Relaxed crystal structures

RhSi (P21/c), relaxed in r2SCAN:
{"group": "P2_1/c", "cell": {"a": 4.548, "b": 4.505, "c": 5.736, "beta": 111.48}, "sites": [["Rh", "4e", 0.289, 0.1331, 0.1212], ["Si", "4e", 0.1428, 0.6313, 0.2137]]}

IrSi (P21/c), relaxed in r2SCAN:
{"group": "P2_1/c", "cell": {"a": 4.446, "b": 4.533, "c": 5.985, "beta": 110.63}, "sites": [["Ir", "4e", 0.2887, 0.1362, 0.1285], ["Si", "4e", 0.1311, 0.6284, 0.2049]]}

BaSi (P212121), relaxed in r2SCAN:
{"group": "P2_12_12_1", "cell": {"a": 6.628, "b": 6.465, "c": 11.708}, "sites": [["Ba", "4a", 0.4086, 0.9186, 0.0335], ["Ba", "4a", 0.1448, 0.6659, 0.327], ["Si", "4a", 0.3245, 0.1601, 0.2782], ["Si", "4a", 0.4182, 0.4244, 0.133]]}

SrSi (P212121), relaxed in r2SCAN:
{"group": "P2_12_12_1", "cell": {"a": 6.323, "b": 6.225, "c": 11.193}, "sites": [["Sr", "4a", 0.4004, 0.9166, 0.0327], ["Sr", "4a", 0.1487, 0.6554, 0.3222], ["Si", "4a", 0.3168, 0.1571, 0.2805], ["Si", "4a", 0.4163, 0.4209, 0.1232]]}

SrSi (I41/acd), relaxed in r2SCAN:
{"group": "I4_1/acd", "origin": 2, "cell": {"a": 11.976, "c": 6.245}, "sites": [["Sr", "16f", 0.112, 0.362, 0.125], ["Si", "16f", 0.333, 0.583, 0.125]]}

RaSi (P212121), relaxed in r2SCAN:
{"group": "P2_12_12_1", "cell": {"a": 6.896, "b": 6.61, "c": 12.031}, "sites": [["Ra", "4a", 0.4038, 0.9161, 0.0353], ["Ra", "4a", 0.1435, 0.6582, 0.3264], ["Si", "4a", 0.3287, 0.1588, 0.2783], ["Si", "4a", 0.4262, 0.4198, 0.1367]]}

BaSi (P212121), relaxed in r2SCANh:
{"group": "P2_12_12_1", "cell": {"a": 6.62, "b": 6.461, "c": 11.717}, "sites": [["Ba", "4a", 0.4091, 0.919, 0.0332], ["Ba", "4a", 0.1448, 0.6666, 0.3265], ["Si", "4a", 0.3247, 0.1607, 0.2782], ["Si", "4a", 0.4179, 0.4249, 0.1328]]}
